Relaxed structures: I4/mcm Ta5Si3(110) on Cmcm CrB(021)

2 cells of Ta5Si3(110) on 5 of CrB(021), with [001] along [1-12]; the film is strained by +2.7% and −3.8% in the plane and +0.5% along its normal. The learned potential PET-MAD placed the film on the substrate, for up to three pairs of terminations. DFT then relaxed up to 6 Å on each side of the interface, with the rest of the substrate held and the rest of the film rigid, and the same atoms of each slab alone.

The interface (50 B, 50 Cr, 24 Si and 40 Ta atoms), relaxed in r2SCAN+rVV10:
164
Lattice="-1.4523 4.8553 0 -13.0711 -4.8553 0 0 0 38.4" pbc="T T F"
B -13.072 -0.986 6.63
B -10.167 -0.986 6.63
B -7.262 -0.986 6.63
B -4.358 -0.986 6.63
B -2.905 3.87 6.63
B -13.072 -2.671 6.951
B -10.168 -2.671 6.951
B -7.263 -2.671 6.951
B -5.81 2.184 6.951
B -2.906 2.184 6.951
Cr -11.617 -4.119 7.687
Cr -10.165 0.736 7.687
Cr -7.26 0.736 7.687
Cr -4.356 0.736 7.687
Cr -1.451 0.736 7.687
Cr -11.617 -1.457 7.933
Cr -8.713 -1.457 7.933
Cr -5.808 -1.457 7.933
Cr -4.356 3.399 7.933
Cr -1.451 3.399 7.933
B -13.071 -2.838 8.686
B -10.166 -2.838 8.686
B -8.714 2.018 8.686
B -5.809 2.018 8.686
B -2.905 2.018 8.686
B -13.072 -4.501 9.207
B -11.619 0.354 9.207
B -8.715 0.354 9.207
B -5.81 0.354 9.207
B -2.905 0.354 9.207
Cr -13.07 -1.005 10.034
Cr -10.165 -1.005 10.034
Cr -7.261 -1.005 10.034
Cr -4.356 -1.005 10.034
Cr -2.904 3.85 10.034
Cr -11.618 -3.185 10.221
Cr -8.713 -3.185 10.221
Cr -7.261 1.67 10.221
Cr -4.356 1.67 10.221
Cr -1.451 1.67 10.221
B -13.072 -4.545 10.994
B -11.619 0.31 10.994
B -8.715 0.31 10.994
B -5.81 0.31 10.994
B -2.905 0.31 10.994
B -11.619 -1.37 11.546
B -8.714 -1.37 11.546
B -5.809 -1.37 11.546
B -4.357 3.486 11.546
B -1.452 3.486 11.546
Cr -13.071 -2.737 12.335
Cr -10.166 -2.737 12.335
Cr -8.714 2.118 12.335
Cr -5.809 2.118 12.335
Cr -2.905 2.118 12.335
Cr -13.073 -0.047 12.519
Cr -10.166 -0.047 12.514
Cr -7.26 -0.04 12.523
Cr -4.357 -0.035 12.529
Cr -1.456 -0.045 12.529
B -11.62 -1.421 13.307
B -8.717 -1.415 13.304
B -5.808 -1.41 13.314
B -4.358 3.442 13.323
B -1.451 3.425 13.315
B -8.716 -3.107 13.847
B -11.617 -3.118 13.857
B -1.458 1.734 13.879
B -7.263 1.751 13.864
B -4.359 1.754 13.888
Cr -11.605 0.381 14.639
Cr -8.723 0.387 14.644
Cr -13.057 -4.487 14.653
Cr -5.814 0.401 14.676
Cr -2.923 0.386 14.696
Cr -13.059 -1.785 14.845
Cr -10.172 -1.762 14.82
Cr -7.274 -1.75 14.844
Cr -5.818 3.099 14.874
Cr -2.905 3.088 14.875
B -11.579 -3.17 15.612
B -8.7 -3.183 15.588
B -7.298 1.683 15.616
B -1.478 1.659 15.645
B -4.355 1.715 15.67
B -12.987 0.026 16.281
B -10.178 0.031 16.252
B -1.469 0.014 16.319
B -7.325 0.059 16.312
B -4.359 0.088 16.335
Cr -5.852 -1.297 16.803
Cr -8.804 -1.367 16.861
Cr -4.39 3.538 16.915
Cr -1.327 3.493 16.853
Cr -13.043 -3.527 16.989
Cr -11.6 -1.393 16.98
Cr -10.084 -3.383 17.073
Cr -8.741 1.479 17.126
Cr -5.869 1.472 17.12
Cr -2.914 1.475 17.25
Ta -7.597 -0.436 18.748
Ta -4.676 0.025 18.747
Ta -2.584 4.391 18.715
Ta -12.798 0.391 18.803
Si -13.155 -2.235 18.909
Si -7.293 2.306 18.935
Ta -10.68 -1.517 19.518
Ta -9.733 1.539 19.584
Ta -4.792 2.828 19.786
Ta -2.389 1.621 19.925
Si -8.713 -0.855 21.138
Si -11.635 0.665 21.172
Ta -12.776 -3.681 21.251
Ta -6.13 -1.387 21.268
Ta -13.46 -1.251 21.277
Si -4.295 0.497 21.309
Ta -6.866 1.041 21.256
Si -2.97 4.068 21.292
Ta -10.716 -1.679 22.622
Ta -9.607 1.445 22.648
Ta -2.325 1.463 22.729
Ta -4.912 3.089 22.706
Si -13.055 -2.502 23.578
Si -7.264 2.255 23.577
Ta -7.867 -0.672 23.71
Ta -12.465 0.432 23.717
Ta -5.208 0.366 23.768
Ta -2.047 4.212 23.769
Si -9.437 -2.558 24.778
Si -10.164 -0.13 24.754
Si -2.902 -0.13 24.754
Si -3.628 2.297 24.778
Ta -11.746 -2.036 25.791
Ta -8.582 1.772 25.793
Ta -1.32 1.772 25.793
Ta -5.937 2.819 25.791
Si -13.795 -0.134 25.969
Si -6.533 -0.134 25.969
Ta -8.867 -0.999 26.841
Ta -11.463 0.734 26.84
Ta -4.202 0.734 26.84
Ta -3.057 3.856 26.841
Ta -12.674 -3.769 28.297
Si -10.895 -1.804 28.284
Ta -13.466 -1.351 28.295
Ta -6.205 -1.351 28.295
Ta -6.864 1.086 28.297
Si -9.436 1.538 28.285
Si -2.174 1.538 28.285
Si -5.086 3.051 28.284
Ta -8.855 -0.998 29.711
Ta -11.475 0.727 29.708
Ta -4.213 0.727 29.708
Ta -3.046 3.858 29.711
Ta -11.731 -2.029 30.739
Si -13.793 -0.136 30.725
Si -6.532 -0.136 30.725
Ta -8.595 1.759 30.74
Ta -1.334 1.759 30.74
Ta -5.922 2.826 30.739
Si -9.438 -2.562 31.813
Si -10.164 -0.131 31.834
Si -2.902 -0.131 31.834
Si -3.629 2.293 31.813

The strained slab of I4/mcm Ta5Si3(110) alone (24 Si and 40 Ta atoms), relaxed in r2SCAN+rVV10:
64
Lattice="-1.4523 4.8553 0 -13.0711 -4.8553 0 0 0 26.88" pbc="T T F"
Si -8.727 -1.2 6.924
Si -2.918 3.655 6.924
Ta -10.799 0.755 6.994
Ta -3.537 0.755 6.994
Ta -8.107 1.696 6.992
Ta -0.845 1.696 6.992
Ta -11.106 -2.04 7.906
Ta -13.61 -0.366 7.908
Ta -6.349 -0.366 7.908
Ta -5.296 2.815 7.905
Ta -8.386 -2.419 9.35
Ta -2.577 2.436 9.35
Si -13.075 -2.915 9.371
Ta -9.071 0.018 9.351
Ta -1.809 0.018 9.351
Si -11.644 0.513 9.373
Si -4.382 0.513 9.373
Si -7.266 1.941 9.371
Ta -11.061 -2.04 10.792
Ta -13.66 -0.359 10.794
Ta -6.398 -0.359 10.794
Ta -5.252 2.815 10.792
Si -8.729 -1.201 11.682
Si -2.92 3.654 11.682
Ta -10.78 0.697 11.862
Ta -3.518 0.697 11.862
Ta -8.129 1.759 11.862
Ta -0.867 1.759 11.862
Si -11.633 -3.626 12.871
Si -12.359 -1.199 12.895
Si -5.097 -1.199 12.895
Si -5.824 1.229 12.871
Ta -10.051 -1.723 13.909
Ta -7.406 -0.677 13.908
Ta -4.242 3.132 13.909
Ta -1.597 4.179 13.908
Si -9.455 1.225 14.085
Si -2.193 1.225 14.085
Ta -12.932 -2.762 14.956
Ta -11.788 0.36 14.958
Ta -4.526 0.36 14.958
Ta -7.123 2.093 14.956
Ta -8.334 -2.41 16.414
Si -10.905 -1.958 16.401
Si -13.817 -0.445 16.401
Si -6.555 -0.445 16.401
Ta -9.126 0.008 16.412
Ta -1.865 0.008 16.412
Ta -2.524 2.446 16.414
Si -5.096 2.898 16.401
Ta -12.944 -2.769 17.825
Ta -11.777 0.362 17.827
Ta -4.515 0.362 17.827
Ta -7.135 2.087 17.825
Si -9.453 1.223 18.842
Si -2.192 1.223 18.842
Ta -10.065 -1.737 18.857
Ta -7.391 -0.67 18.856
Ta -4.255 3.119 18.857
Ta -1.582 4.186 18.856
Si -12.36 -1.203 19.93
Si -5.098 -1.203 19.93
Si -11.633 -3.627 19.951
Si -5.824 1.228 19.951

The interface (50 B, 50 Cr, 24 Si and 40 Ta atoms), relaxed in r2SCAN+rVV10:
164
Lattice="-1.4523 4.8553 0 -13.0711 -4.8553 0 0 0 38.4" pbc="T T F"
B -13.072 -2.709 6.636
B -10.167 -2.709 6.636
B -8.714 2.147 6.636
B -5.81 2.147 6.636
B -2.905 2.147 6.636
Cr -11.619 -4.111 7.35
Cr -10.166 0.744 7.35
Cr -7.262 0.744 7.35
Cr -4.357 0.744 7.35
Cr -1.452 0.744 7.35
Cr -11.618 -1.46 7.532
Cr -8.714 -1.46 7.532
Cr -5.809 -1.46 7.532
Cr -4.357 3.395 7.532
Cr -1.452 3.395 7.532
B -13.071 -2.792 8.341
B -10.166 -2.792 8.341
B -8.714 2.064 8.341
B -5.809 2.064 8.341
B -2.905 2.064 8.341
B -13.072 -4.484 8.847
B -11.62 0.371 8.847
B -8.715 0.371 8.847
B -5.81 0.371 8.847
B -2.905 0.371 8.847
Cr -13.071 -1.001 9.631
Cr -10.166 -1.001 9.631
Cr -7.262 -1.001 9.631
Cr -4.357 -1.001 9.631
Cr -2.905 3.854 9.631
Cr -11.618 -3.185 9.852
Cr -8.714 -3.185 9.852
Cr -7.262 1.671 9.852
Cr -4.357 1.671 9.852
Cr -1.452 1.671 9.852
B -13.072 -4.548 10.62
B -11.62 0.308 10.62
B -8.715 0.308 10.62
B -5.81 0.308 10.62
B -2.906 0.308 10.62
B -11.62 -1.373 11.168
B -8.715 -1.373 11.168
B -5.81 -1.373 11.168
B -4.358 3.483 11.168
B -1.453 3.483 11.168
Cr -13.071 -2.737 11.957
Cr -10.166 -2.737 11.957
Cr -8.714 2.118 11.957
Cr -5.809 2.118 11.957
Cr -2.905 2.118 11.957
Cr -13.071 -0.052 12.149
Cr -10.166 -0.052 12.149
Cr -7.262 -0.052 12.149
Cr -4.357 -0.052 12.149
Cr -1.452 -0.052 12.149
B -11.627 -1.4 12.923
B -8.707 -1.42 12.924
B -5.799 -1.434 12.947
B -4.35 3.427 12.949
B -1.472 3.438 12.939
B -11.63 -3.083 13.463
B -8.71 -3.101 13.487
B -7.248 1.73 13.498
B -4.347 1.743 13.515
B -1.469 1.756 13.498
Cr -13.085 -4.446 14.255
Cr -11.622 0.441 14.274
Cr -8.728 0.371 14.278
Cr -5.782 0.369 14.283
Cr -2.902 0.37 14.292
Cr -10.172 -1.727 14.425
Cr -7.258 -1.819 14.47
Cr -13.087 -1.748 14.458
Cr -5.792 3.036 14.515
Cr -2.907 3.063 14.518
B -11.647 -3.086 15.211
B -8.695 -3.121 15.264
B -7.239 1.611 15.273
B -4.366 1.678 15.314
B -1.466 1.687 15.267
B -7.259 -0.087 15.809
B -13.066 0.16 15.82
B -4.313 -0.016 15.871
B -1.449 -0.011 15.864
B -10.221 0.131 15.921
Cr -5.748 -1.395 16.411
Cr -11.668 -1.214 16.386
Cr -8.878 -1.327 16.532
Cr -1.331 3.583 16.526
Cr -13.084 -3.422 16.722
Cr -10.207 -3.247 16.74
Cr -8.644 1.221 16.804
Cr -2.9 1.31 16.801
Cr -4.319 3.433 16.793
Cr -5.828 1.223 16.894
B -7.284 -0.488 17.514
B -1.38 -0.128 17.605
B -12.918 0.128 17.58
B -4.201 0.004 17.656
B -10.553 0.168 17.773
Ta -8.057 -2.472 18.777
Ta -12.256 -1.691 18.774
Ta -2.025 2.598 18.798
Ta -5.366 -1.413 18.852
Si -13.043 -4.376 18.965
Si -7.24 0.829 18.992
Ta -4.786 1.533 19.467
Ta -2.527 -0.251 19.587
Ta -10.522 -3.771 19.718
Ta -9.572 -0.443 19.731
Ta -13.401 -3.183 21.244
Si -4.311 -1.22 21.232
Ta -14.137 -0.76 21.24
Si -2.911 2.178 21.217
Si -8.737 -2.65 21.288
Si -11.546 -1.279 21.251
Ta -6.916 -0.673 21.263
Ta -7.622 1.757 21.304
Ta -4.909 1.337 22.649
Ta -10.732 -3.545 22.694
Ta -2.325 -0.356 22.671
Ta -9.587 -0.334 22.668
Si -13.062 -4.388 23.57
Si -7.243 0.5 23.586
Ta -12.458 -1.423 23.742
Ta -5.191 -1.392 23.729
Ta -2.039 2.389 23.725
Ta -7.847 -2.461 23.755
Si -10.152 -1.936 24.75
Si -4.342 2.919 24.75
Si -10.877 0.492 24.774
Si -3.616 0.492 24.774
Ta -11.734 -3.842 25.787
Ta -8.57 -0.033 25.788
Ta -1.308 -0.033 25.788
Ta -5.925 1.014 25.787
Si -13.783 -1.94 25.964
Si -6.521 -1.94 25.964
Ta -8.854 -2.805 26.837
Ta -11.451 -1.072 26.835
Ta -4.189 -1.072 26.835
Ta -3.045 2.051 26.837
Si -10.883 -3.61 28.279
Ta -13.454 -3.157 28.291
Ta -14.114 -0.719 28.293
Ta -6.852 -0.719 28.293
Si -9.424 -0.267 28.28
Si -2.162 -0.267 28.28
Si -5.073 1.245 28.279
Ta -7.645 1.698 28.291
Ta -8.843 -2.803 29.706
Ta -11.463 -1.078 29.703
Ta -4.201 -1.078 29.703
Ta -3.033 2.052 29.706
Ta -11.719 -3.835 30.735
Si -13.781 -1.942 30.721
Si -6.519 -1.942 30.721
Ta -8.583 -0.046 30.735
Ta -1.321 -0.046 30.735
Ta -5.91 1.021 30.735
Si -10.152 -1.937 31.83
Si -10.878 0.488 31.809
Si -3.616 0.488 31.809
Si -4.342 2.918 31.83

The interface (50 B, 50 Cr, 24 Si and 40 Ta atoms), relaxed in r2SCAN+rVV10:
164
Lattice="-1.4523 4.8553 0 -13.0711 -4.8553 0 0 0 38.4" pbc="T T F"
Cr -11.62 -2.567 6.82
Cr -8.716 -2.567 6.82
Cr -7.263 2.288 6.82
Cr -4.359 2.288 6.82
Cr -1.454 2.288 6.82
Cr -13.07 -4.508 7.037
Cr -11.618 0.348 7.037
Cr -8.713 0.348 7.037
Cr -5.808 0.348 7.037
Cr -2.904 0.348 7.037
B -13.071 -1.107 7.508
B -10.166 -1.107 7.508
B -7.262 -1.107 7.508
B -4.357 -1.107 7.508
B -2.905 3.749 7.508
B -13.072 -2.722 8.257
B -10.167 -2.722 8.257
B -8.715 2.134 8.257
B -5.81 2.134 8.257
B -2.906 2.134 8.257
Cr -11.618 -4.156 8.998
Cr -10.166 0.699 8.998
Cr -7.261 0.699 8.998
Cr -4.357 0.699 8.998
Cr -1.452 0.699 8.998
Cr -11.619 -1.444 9.207
Cr -8.714 -1.444 9.207
Cr -5.809 -1.444 9.207
Cr -4.357 3.411 9.207
Cr -1.452 3.411 9.207
B -13.072 -2.796 10.013
B -10.167 -2.796 10.013
B -8.715 2.06 10.013
B -5.81 2.06 10.013
B -2.905 2.06 10.013
B -13.072 -4.495 10.558
B -11.619 0.36 10.558
B -8.714 0.36 10.558
B -5.81 0.36 10.558
B -2.905 0.36 10.558
Cr -13.071 -1.007 11.34
Cr -10.166 -1.007 11.34
Cr -7.262 -1.007 11.34
Cr -4.357 -1.007 11.34
Cr -2.905 3.849 11.34
Cr -11.619 -3.176 11.532
Cr -8.714 -3.176 11.532
Cr -7.262 1.679 11.532
Cr -4.357 1.679 11.532
Cr -1.452 1.679 11.532
B -13.071 -4.544 12.321
B -11.619 0.311 12.321
B -8.714 0.311 12.321
B -5.809 0.311 12.321
B -2.905 0.311 12.321
B -5.821 -1.387 12.841
B -11.616 -1.365 12.916
B -8.73 -1.377 12.889
B -4.348 3.482 12.857
B -1.44 3.494 12.899
Cr -5.807 2.118 13.628
Cr -13.061 -2.727 13.719
Cr -10.168 -2.744 13.721
Cr -8.725 2.103 13.668
Cr -2.903 2.123 13.653
Cr -7.263 -0.058 13.815
Cr -4.366 -0.057 13.802
Cr -10.158 -0.054 13.886
Cr -13.067 -0.037 13.886
Cr -1.463 -0.045 13.86
B -5.815 -1.442 14.587
B -4.35 3.429 14.622
B -11.609 -1.406 14.729
B -8.694 -1.428 14.675
B -1.471 3.459 14.7
B -8.689 -3.101 15.244
B -7.253 1.782 15.175
B -4.38 1.777 15.194
B -1.483 1.785 15.204
B -11.596 -3.071 15.301
Cr -5.827 0.386 15.744
Cr -2.99 0.408 15.858
Cr -13.064 -4.418 15.983
Cr -8.614 0.403 15.973
Cr -11.602 0.402 16.081
Cr -5.806 3.125 16.08
Cr -7.204 -1.779 16.16
Cr -2.984 3.067 16.2
Cr -13.088 -1.76 16.252
Cr -10.112 -1.777 16.28
B -1.617 1.644 16.921
B -7.044 1.709 16.933
B -8.599 -3.147 17.013
B -4.579 1.582 16.966
B -11.655 -3.151 17.11
B -1.573 -0.014 17.304
B -9.978 0.07 17.52
B -6.856 0.069 17.509
B -5.067 -0.249 17.564
B -13.172 -0.016 17.671
Si -8.511 -1.255 18.371
Ta -3.271 0.787 18.627
Ta -13.406 -3.425 18.676
Ta -11.341 -1.293 18.662
Ta -8.381 1.473 18.655
Ta -10.041 -3.541 18.787
Si -2.843 3.518 18.783
Ta -5.449 2.7 18.947
Ta -6.295 -0.503 19.649
Ta -13.624 -0.67 19.953
Ta -8.409 -2.41 21.047
Si -4.429 0.555 21.03
Si -7.221 1.916 20.964
Ta -1.824 -0.067 21.127
Ta -9.088 0.03 21.083
Ta -2.542 2.353 21.109
Si -13.046 -3.041 21.174
Si -11.653 0.421 21.207
Ta -11.075 -2.021 22.46
Ta -6.416 -0.347 22.51
Ta -5.313 2.824 22.476
Ta -13.697 -0.373 22.631
Si -8.739 -1.22 23.397
Si -2.965 3.586 23.427
Ta -8.154 1.738 23.539
Ta -10.796 0.699 23.63
Ta -3.554 0.683 23.557
Ta -0.915 1.734 23.638
Si -11.657 -3.64 24.597
Si -12.383 -1.212 24.621
Si -5.121 -1.212 24.621
Si -5.848 1.216 24.597
Ta -10.075 -1.737 25.635
Ta -7.43 -0.69 25.634
Ta -4.266 3.119 25.635
Ta -1.621 4.165 25.634
Si -9.479 1.212 25.811
Si -2.217 1.212 25.811
Ta -12.957 -2.775 26.683
Ta -11.812 0.347 26.684
Ta -4.55 0.347 26.684
Ta -7.147 2.08 26.683
Ta -8.358 -2.423 28.14
Si -10.929 -1.971 28.127
Si -13.841 -0.458 28.127
Si -6.579 -0.458 28.127
Ta -9.15 -0.005 28.138
Ta -1.889 -0.005 28.138
Ta -2.548 2.432 28.14
Si -5.12 2.884 28.127
Ta -12.969 -2.782 29.551
Ta -11.801 0.348 29.554
Ta -4.539 0.348 29.554
Ta -7.159 2.073 29.551
Ta -10.089 -1.75 30.583
Ta -7.415 -0.683 30.582
Si -9.477 1.21 30.568
Si -2.216 1.21 30.568
Ta -4.279 3.105 30.583
Ta -1.606 4.172 30.582
Si -11.657 -3.64 31.677
Si -12.384 -1.216 31.656
Si -5.122 -1.216 31.656
Si -5.848 1.215 31.677
